Relaxed structures: amorphous Zr55Al27Y10La8 oxide

A learned potential made each cell by melting and quenching, and DFT then relaxed it at 0 K.

A cell of the glass, with its volume free (Al10La3O64Y3Zr20), relaxed in r2SCAN+rVV10:
100
Lattice="10.7068 0 0 0 10.7068 0 0 0 10.7068" pbc="T T T"
O 4.966 0.889 0.02
O 1.834 0.073 0.176
O 10.34 6.393 0.221
O 2.451 2.905 0.318
Zr 8.257 6.283 0.45
La 0.003 9.03 0.463
Zr 1.139 1.64 1.082
O 10.506 3.374 1.085
Y 4.441 2.576 1.378
O 8.229 1.947 1.546
Zr 0.828 5.244 1.614
O 7.313 9.833 1.622
O 8.501 4.787 1.941
O 3.862 9.916 1.858
O 7.559 7.144 2.12
Al 7.267 0.705 2.329
O 2.642 4.819 2.421
O 10.637 1.247 2.693
O 2.685 1.71 2.684
O 5.433 4.161 2.745
O 5.81 1.511 2.921
Zr 9.36 2.962 2.934
O 0.554 6.793 2.861
Zr 7.026 5.405 3.244
O 1.428 9.667 3.156
O 9.677 8.955 3.338
O 0.197 4.235 3.521
O 5.466 6.777 3.474
Zr 7.744 8.622 3.494
Zr 3.289 10.653 3.583
Al 1.457 8.024 3.71
Zr 3.869 5.457 3.825
O 3.12 7.472 3.754
O 5.655 9.474 3.813
O 7.994 0.152 3.907
O 7.869 3.661 4.19
Al 4.68 8.139 4.362
Zr 10.409 10.626 4.352
Zr 5.703 2.863 4.489
Y 1.61 2.787 4.627
O 8.066 6.558 4.614
O 3.764 3.517 4.659
O 9.883 2.013 4.892
O 1.626 0.619 5.013
La 10.282 5.948 5.106
O 4.532 1.013 5.214
O 5.804 4.886 5.269
Zr 6.371 10.694 5.333
O 0.949 7.873 5.435
O 3.531 9.367 5.369
O 7.398 8.781 5.629
O 2.763 5.725 5.706
O 7.009 1.932 5.799
O 4.947 7.387 5.978
O 9.868 9.977 6.226
Zr 8.764 2.859 6.357
Zr 6.826 6.493 6.37
O 0.163 3.881 6.53
O 2.549 2.509 6.623
Zr 2.917 7.657 6.562
Zr 2.793 0.406 6.853
Y 4.001 4.216 6.875
O 8.279 4.813 6.873
O 9.456 7.477 7.111
Al 0.208 8.644 7.117
O 1.856 9.374 7.301
O 6.503 10.482 7.273
Zr 8.181 9.242 7.668
Al 1.209 2.986 7.813
O 5.618 5.568 7.899
O 1.13 1.181 8.006
O 9.035 1.663 8.01
O 5.427 2.832 7.971
O 1.237 7.086 8.038
O 6.895 7.715 8.063
O 2.422 4.219 8.418
O 4.007 0.108 8.47
La 10.203 5.515 8.513
Al 10.35 0.585 8.65
O 3.79 7.262 8.55
O 10.162 9.524 8.667
Zr 5.888 1.003 8.869
O 10.694 3.357 9.143
Al 5.523 7.207 9.115
Zr 6.317 4.257 9.307
O 7.5 10.392 9.444
Al 2.297 7.049 9.476
O 8.382 4.623 9.812
O 7.061 2.433 9.913
Al 2.939 4.238 10.062
O 5.438 8.678 10.225
Zr 9.054 2.637 10.299
O 6.361 6.144 10.312
O 10.19 0.913 10.429
O 4.647 4.083 10.42
O 8.466 8.179 10.467
O 2.11 5.677 10.581
O 2.149 8.368 10.558
Zr 3.667 9.896 10.61
Al 7.072 9.254 10.703

A cell of the glass, with its volume free (Al9La3O64Y4Zr20), relaxed in r2SCAN+rVV10:
100
Lattice="11.0653 0 0 0 11.0653 0 0 0 11.0653" pbc="T T T"
O 2.455 10.761 0.043
O 1.555 4.203 0.066
O 8.05 1.501 0.189
O 7.806 9.82 0.246
O 10.004 4.327 0.351
Al 6.891 0.226 0.487
Zr 9.813 10.833 0.507
O 10.862 1.526 0.655
O 3.802 2.426 0.897
Zr 0.363 5.706 1.041
O 0.334 9.802 1.014
O 5.543 7.167 1.38
O 2.723 8.636 1.747
Y 9.086 2.71 1.77
O 6.967 3.666 1.767
O 2.382 5.802 1.841
Zr 2.537 3.707 1.963
Zr 6.832 5.662 1.998
Zr 1.785 0.008 2.073
O 6.271 0.119 2.115
Y 4.924 9.192 2.237
O 9.073 0.381 2.426
O 0.467 4.148 2.54
O 8.622 6.327 2.459
O 3.703 10.972 2.508
O 0.249 7.092 2.588
O 1.874 1.928 2.91
Y 4.802 1.672 3.069
Zr 2.326 7.308 3.249
O 4.081 3.821 3.275
O 6.698 9.112 3.651
Zr 7.653 10.917 3.717
O 9.225 3.24 3.83
O 6.075 5.553 3.946
Zr 9.754 7.104 3.882
O 4.23 7.986 3.92
O 1.189 10.568 3.86
Al 10.774 3.989 4.087
O 6.694 1.498 4.324
O 9.864 9.155 4.311
O 2.751 5.742 4.611
Al 4.406 4.931 4.656
O 10.402 5.519 4.933
O 3.67 1.382 4.965
Zr 1.642 1.459 5.046
Zr 6.05 7.654 5.007
O 1.39 8.07 4.985
Al 0.387 9.571 5.184
O 0.694 3.267 5.322
O 8.179 7.457 5.338
La 7.46 3.497 5.387
O 8.038 10.507 5.833
Al 8.907 8.991 5.864
O 4.726 6.31 5.955
O 0.572 0.052 6.092
O 4.836 3.75 6.072
Zr 2.627 6.922 6.381
O 5.947 8.654 6.624
O 5.319 0.102 6.82
O 9.359 3.432 6.771
O 10.369 8.937 6.793
Zr 4.2 1.802 6.906
Zr 10.92 4.734 6.932
O 2.246 1.913 7.003
O 3.275 8.608 7.129
Al 7.036 0.069 7.151
O 6.884 4.919 7.22
Al 5.137 5.288 7.324
O 0.94 6.475 7.279
O 7.379 1.752 7.434
O 3.378 5.316 7.864
O 9.607 5.814 8.012
Zr 4.727 9.485 8.044
Al 8.723 2.579 8.164
La 0.847 0.201 8.319
O 3.513 0.079 8.517
O 0.766 4.104 8.616
Y 10.667 7.739 8.633
O 6.974 10.095 8.586
O 5.716 6.521 8.651
O 10.107 1.796 8.904
O 4.341 2.757 8.91
Zr 7.771 5.761 8.863
O 1.28 9.144 9.051
O 8.117 3.744 9.342
Zr 2.75 4.049 9.316
O 8.433 7.686 9.331
Al 8.158 9.37 9.626
O 9.798 10.057 9.652
O 1.846 2.078 9.774
O 4.003 8.434 10.075
Zr 11.049 2.989 10.244
Zr 3.606 1.073 10.293
Zr 4.998 6.66 10.522
O 5.553 0.694 10.573
La 6.251 3.153 10.597
O 4.076 4.951 10.618
O 0.691 7.089 10.666
O 6.832 5.585 10.849
Zr 1.978 8.744 10.827

A cell of the glass, with its volume free (Al10La2O64Y4Zr20), relaxed in r2SCAN+rVV10:
100
Lattice="10.5715 0 0 0 10.5715 0 0 0 10.5715" pbc="T T T"
O 6.361 1.892 0.066
Al 5.785 3.595 0.335
Al 8.328 4.891 0.348
Zr 7.582 8.504 0.285
O 5.658 7.121 0.36
Y 3.367 8.34 0.441
O 3.735 0.035 0.58
O 1.082 7.246 0.559
Al 2.925 3.593 0.745
O 9.324 3.465 0.856
Al 5.209 0.81 1.029
O 9.37 9.291 0.958
O 8.296 6.498 1.134
O 6.339 9.929 1.062
O 1.449 2.562 1.191
La 8.47 1.132 1.366
Zr 1.787 0.502 1.477
O 4.422 2.669 1.462
O 6.752 4.395 1.675
O 2.608 4.626 2.123
Al 0.845 7.767 2.216
Zr 5.887 6.435 2.268
O 2.072 9.07 2.281
O 4.111 7.34 2.501
O 7.086 8.114 2.526
O 0.022 0.559 2.605
O 5.452 0.736 2.755
Al 8.619 6.977 2.856
Al 6.354 9.774 3.024
La 0.263 3.425 3.108
O 2.842 1.19 3.16
Al 4.443 2.127 3.226
O 9.808 5.629 3.26
O 9.959 8.181 3.274
O 7.987 10.404 3.328
O 1.702 6.82 3.423
O 8.71 2.733 3.482
Al 9.654 9.99 3.636
Zr 7.237 3.954 3.824
O 5.226 5.146 3.8
Zr 3.155 5.242 3.845
O 7.398 6.153 3.913
O 5.911 2.589 4.209
Zr 3.069 8.448 4.17
O 5.017 9.29 4.295
O 3.481 3.154 4.453
O 1.841 9.998 4.742
O 1.524 4.802 5.018
Zr 0.086 6.35 5.006
Zr 2.345 1.358 5.202
O 3.958 6.749 5.231
O 9.949 10.26 5.317
O 0.583 2.41 5.358
Zr 6.094 6.359 5.728
O 1.637 7.551 5.664
O 6.958 8.193 5.721
O 6.909 4.375 5.852
O 4.196 0.949 6.137
Y 5.035 3.108 6.171
O 9.924 4.827 6.167
O 9.747 7.676 6.287
Zr 5.304 9.529 6.381
Al 0.946 3.883 6.532
Zr 0.842 9.258 6.49
O 3.263 9.077 6.57
Y 9.625 1.316 6.716
O 2.655 3.011 6.962
O 7.131 10.301 7.052
O 1.568 0.556 7.176
Zr 3.078 7.136 7.21
O 5.121 7.614 7.271
O 4.637 5.149 7.381
Zr 8.222 8.42 7.41
O 7.327 6.314 7.471
O 1.688 5.414 7.647
O 7.809 2.269 7.67
Y 8.384 4.41 7.67
O 9.8 9.941 7.779
O 0.002 3.042 7.938
Zr 3.315 1.042 8.236
O 4.91 2.418 8.295
O 1.319 8.068 8.256
O 4.899 10.36 8.46
Zr 3.18 4.211 8.594
Zr 6.659 0.94 8.677
Zr 5.705 6.432 8.988
O 6.831 8.154 9.019
O 3.585 6.877 9.23
O 9.414 7.78 9.27
Zr 0.58 6.464 9.357
O 9.619 5.042 9.529
O 2.594 2.411 9.596
O 6.936 4.647 9.737
O 8.016 10.402 9.698
Zr 10.306 9.67 9.753
Zr 0.243 3.087 9.989
O 1.685 4.646 10.107
O 10.305 1.149 10.257
O 4.34 4.444 10.313
O 1.622 9.851 10.352

A cell of the glass, with its volume free (Al10La3O62Y3Zr19), relaxed in r2SCAN+rVV10:
97
Lattice="10.7875 0 0 0 10.7875 0 0 0 10.7875" pbc="T T T"
O 2.495 7.319 0.011
O 0.522 5.544 0.07
O 7.545 1.383 0.155
O 9.987 2.857 0.324
O 10.113 10.74 0.471
Al 0.691 3.856 0.681
Zr 7.04 4.924 0.74
O 6.752 6.98 0.865
Al 1.072 0.028 1.053
O 9.977 6.974 1.547
Al 4.395 1.267 1.612
Zr 1.339 6.948 1.61
Zr 9.667 8.986 1.635
Al 7.438 0.712 1.742
O 0.936 9.112 1.652
O 7.668 9.719 1.875
Al 9.426 3.054 2.029
O 4.355 8.048 2.026
O 3.557 10.548 1.979
O 1.009 1.302 2.227
Al 5.653 6.95 2.243
O 8.027 4.098 2.32
O 0.089 3.996 2.394
O 5.47 5.2 2.404
O 5.957 1.258 2.539
O 3.491 2.497 2.489
O 2.362 5.512 2.511
O 8.821 1.489 2.676
Al 4.045 9.359 3.147
Zr 3.773 4.352 3.284
O 6.726 7.169 3.614
O 0.712 7.354 3.698
O 9.469 9.344 3.719
Zr 1.953 1.661 3.922
Zr 7.355 9.008 4.055
O 5.446 9.815 4.119
Zr 9.663 0.768 4.433
O 3.02 8.703 4.427
O 0.749 10.762 4.501
O 2.307 3.574 4.558
La 6.957 4.902 4.61
La 0.473 5.175 4.569
Zr 5.803 1.37 4.679
O 5.02 3.292 4.747
O 7.687 0.152 4.827
O 3.701 0.826 4.787
O 10.755 2.477 4.818
O 3.966 5.696 4.947
Zr 0.709 8.795 5.141
Al 3.23 7.194 5.404
O 7.334 2.711 5.458
O 9.113 5.496 5.747
O 7.144 8.573 6.015
O 1.629 7.073 6.144
Zr 3.931 10.034 6.2
O 5.738 0.407 6.511
O 9.295 1.154 6.489
Y 3.45 3.569 6.542
O 9.86 9.08 6.476
O 2.007 9.803 6.517
O 4.32 7.995 6.555
O 2.027 1.809 6.811
Al 8.055 2.384 6.98
Zr 0.243 2.641 6.974
O 1.094 4.414 6.962
O 6.666 5.571 7.001
Zr 7.81 10.309 6.978
Zr 6.025 7.441 7.512
Zr 8.637 5.528 7.684
O 9.06 3.538 7.79
O 4.494 2.314 8.181
O 7.385 1.408 8.258
O 3.571 4.837 8.326
O 7.923 7.484 8.347
O 6.493 9.585 8.343
O 3.913 10.331 8.344
Y 1.735 0.11 8.422
Zr 9.955 8.532 8.451
O 0.121 1.62 8.735
La 1.86 6.325 8.667
O 10.244 6.462 8.687
O 1.033 8.761 8.83
O 8.973 10.265 8.779
Zr 5.516 0.671 9.011
O 5.338 7.544 9.397
Zr 3.946 3.434 9.798
Zr 9.244 1.26 9.902
O 8.415 5.302 10.14
Zr 6.954 8.512 10.189
O 5.583 4.22 10.53
O 9.101 8.178 10.466
O 2.163 10.754 10.517
Al 9.735 6.387 10.58
O 4.599 1.596 10.688
O 2.182 3.466 10.679
O 5.722 10.001 10.687
Y 3.654 9.148 10.754

A cell of the glass, with its volume free (Al9La3O62Y4Zr19), relaxed in r2SCAN+rVV10:
97
Lattice="10.5277 0 0 0 10.5277 0 0 0 10.5277" pbc="T T T"
O 10.253 9.128 0.073
La 5.814 5.493 0.38
O 5.32 7.968 0.384
Zr 2.149 4.556 0.634
Zr 9.328 7.349 0.658
Al 3.984 9.208 0.758
Zr 4.244 1.952 0.91
O 9.971 1.262 1.013
O 7.668 8.889 1.141
Al 8.416 0.129 1.255
Zr 9.699 3.221 1.329
O 7.057 1.389 1.36
O 2.77 0.839 1.643
O 9.54 5.435 1.561
O 1.826 6.299 1.629
Y 0.869 10.124 1.748
O 3.629 3.788 1.757
Al 6.145 8.265 2.012
O 2.752 8.863 2.117
O 0.909 3.806 2.323
O 5.111 9.648 2.277
O 4.584 6.803 2.549
O 10.182 7.715 2.542
O 6.271 4.351 2.625
Al 2.877 7.222 2.714
O 9.352 10.109 2.692
O 4.764 1.747 2.933
O 8.734 2.771 3.032
Zr 6.697 2.477 3.121
Zr 0.298 5.769 3.224
O 7.071 7.274 3.15
Zr 3.67 10.407 3.543
O 1.402 0.419 3.837
La 2.601 2.998 3.862
Zr 8.754 8.376 3.922
Zr 5.612 5.783 4.036
O 1.967 6.739 4.129
La 9.636 1.136 4.501
O 7.814 10.104 4.515
O 3.901 4.786 4.681
O 9.595 6.268 4.793
O 0.944 4.473 4.947
O 3.253 8.997 4.898
O 6.642 2.065 5.102
O 3.41 1.232 5.185
O 10.278 9.01 5.286
O 5.266 7.12 5.526
O 6.755 5.003 5.586
O 8.958 3.373 5.715
O 5.453 10.001 5.66
Zr 2.503 5.768 5.896
O 7.904 7.929 5.875
Al 10.023 4.887 6.049
Y 1.674 10.151 6.017
Al 7.097 3.386 6.227
Al 4.398 8.558 6.352
Zr 7.342 9.871 6.459
Zr 4.803 1.191 6.642
O 0.707 1.658 6.651
O 8.833 0.722 6.763
Zr 9.812 7.735 6.826
O 0.722 6.293 6.875
O 5.396 3.137 6.996
Zr 6.641 6.505 7.022
O 3.234 7.238 7.075
Al 9.445 2.39 7.201
O 2.578 4.21 7.398
O 8.688 5.889 7.362
O 3.558 9.902 7.38
O 10.396 3.961 7.642
O 5.89 8.353 7.638
O 0.689 8.957 7.79
O 7.835 3.163 7.888
O 6.379 0.612 8.056
O 3.458 1.734 8.085
O 8.571 8.9 8.158
O 5.7 5.399 8.436
Zr 1.36 2.557 8.479
Zr 4.228 3.869 8.483
O 9.802 1.836 8.88
Y 2.013 7.269 8.882
Zr 10.03 10.315 8.953
Al 3.152 10.516 9.005
Zr 9.293 4.941 9.145
O 1.472 0.591 9.243
Zr 7.297 2.031 9.489
Y 6.593 9.201 9.513
O 10.484 6.535 9.635
O 3.383 5.548 9.841
O 2.833 8.942 9.942
O 8.142 0.216 9.969
O 2.876 2.932 10.024
O 5.538 3.007 10.044
O 0.45 3.864 10.133
O 7.826 6.469 10.084
O 4.577 0.134 10.234
O 8.219 3.685 10.447

A cell of the glass, with its volume free (Al10La3O64Y3Zr20), relaxed in r2SCAN+rVV10:
100
Lattice="10.6706 0 0 0 10.6706 0 0 0 10.6706" pbc="T T T"
O 8.566 7.796 0.027
Zr 1.198 4.414 0.098
O 3.701 10.156 0.117
O 5.245 4.227 0.221
O 0.451 8.789 0.202
O 1.656 2.27 0.297
Al 9.27 6.211 0.414
O 5.87 6.915 0.638
O 6.745 10.463 0.627
O 2.732 5.763 0.986
O 4.355 1.878 1.2
O 9.714 2.401 1.152
Y 2.26 8.57 1.35
Zr 9.515 9.183 1.263
Zr 7.972 1.401 1.357
Zr 4.987 10.63 1.611
O 7.18 3.345 1.691
O 1.209 10.509 2.026
Zr 2.271 1.546 2.128
O 0.768 4.419 2.149
O 9.351 6.205 2.131
Zr 5.139 3.591 2.358
O 4.608 8.798 2.604
O 9.085 0.103 2.695
Y 9.217 4.106 2.722
O 7.817 8.404 2.702
O 4.624 5.55 2.832
Zr 6.023 7.088 2.773
O 3.092 3.366 2.854
O 6.647 0.933 2.97
Zr 2.408 5.345 2.953
O 10.543 8.588 2.958
O 2.157 7.343 3.186
O 3.648 0.367 3.287
O 7.263 5.752 3.588
O 1.115 1.711 3.777
Zr 0.175 10.515 3.875
Zr 9.294 7.192 4.041
Zr 7.461 9.969 4.087
O 5.236 2.917 4.214
O 9.665 5.158 4.582
O 6.066 8.381 4.601
O 7.921 3.257 4.661
Zr 4.215 9.467 4.709
Al 6.595 1.934 4.806
Al 1.827 7.813 4.837
O 2.492 5.047 5.016
O 9.166 9.282 5.014
O 1.868 9.601 4.977
O 5.676 0.235 5.109
La 2.868 2.734 5.209
O 8.128 0.879 5.34
Al 7.669 5.099 5.277
O 0.341 7.146 5.379
O 3.484 7.576 5.474
O 8.171 6.842 5.731
O 10.564 0.675 5.848
O 6.035 5.245 6.133
O 0.397 3.325 6.25
Zr 9.248 2.438 6.292
Zr 0.011 5.331 6.445
O 3.386 0.918 6.649
O 6.144 2.146 6.617
Al 9.177 10.26 6.616
Zr 3.565 5.839 6.681
Al 5.18 0.549 6.859
O 8.566 4.321 6.863
Y 6.55 7.784 6.903
O 4.857 9.392 6.889
Zr 1.479 10.611 7.075
O 4.031 3.846 7.205
Al 5.817 3.807 7.154
O 1.771 6.001 7.425
O 7.656 9.773 7.404
O 10.475 9.525 7.596
O 2.416 9.121 7.947
O 9.045 1.29 8.008
O 9.805 6.052 8.083
O 4.528 6.847 8.258
Al 8.233 5.194 8.462
O 6.672 4.111 8.646
O 7.279 6.671 8.595
O 5.295 0.599 8.669
O 1.409 1.149 8.663
La 0.639 7.709 8.805
Zr 4.156 9.033 8.957
Zr 7.301 0.158 9.185
O 6.2 8.92 9.33
La 3.537 2.172 9.392
O 10.551 3.555 9.395
O 2.859 4.414 9.547
Zr 10.464 1.702 9.847
O 7.333 2.044 10.127
Al 6.953 7.533 10.058
Zr 4.143 5.866 10.211
O 3.12 7.717 10.15
Al 6.919 3.764 10.417
O 8.286 4.959 10.355
O 9.121 0.109 10.537
O 0.22 6.099 10.533
